Relaxed structures from a DFT study of the gas-phase oxidative addition Pt(CH3)2(cod) + CH3OH → PtH(CH3O)(CH3)2(cod); cod: 1,5-cyclooctadiene

They can include metastable forms and fragments. Learned potentials proposed many of the starting structures.

A free molecule (11 C, 22 H, 1 O and 1 Pt atoms, singlet), relaxed in ωB97X-D3(BJ):
35
pbc="F F F"
Pt -0.476 0.66 -0.175
C -0.008 2.308 -1.297
H -0.012 3.226 -0.694
H -0.723 2.426 -2.122
H 0.997 2.163 -1.725
C -2.441 1.054 -0.547
H -2.692 0.521 -1.475
H -3.064 0.668 0.276
H -2.645 2.127 -0.665
C -0.47 -0.048 -3.142
H -0.557 -0.86 -3.892
H -1.324 0.642 -3.327
H 0.453 0.522 -3.396
O -0.458 -0.598 -1.87
C 1.703 -0.301 -0.084
H 2.021 -0.032 -1.095
C 1.655 0.694 0.855
H 1.991 1.692 0.558
C 1.407 0.508 2.338
H 2.362 0.268 2.837
H 1.085 1.48 2.741
C 0.356 -0.56 2.705
H 0.826 -1.552 2.761
H -0.011 -0.345 3.72
C -0.846 -0.649 1.777
H -1.775 -0.199 2.137
C -0.923 -1.482 0.692
H -1.908 -1.645 0.242
C 0.174 -2.376 0.165
H 0.149 -3.335 0.713
H -0.078 -2.579 -0.883
C 1.597 -1.785 0.217
H 2.208 -2.32 -0.525
H 2.069 -1.981 1.191
H -0.644 1.687 0.99
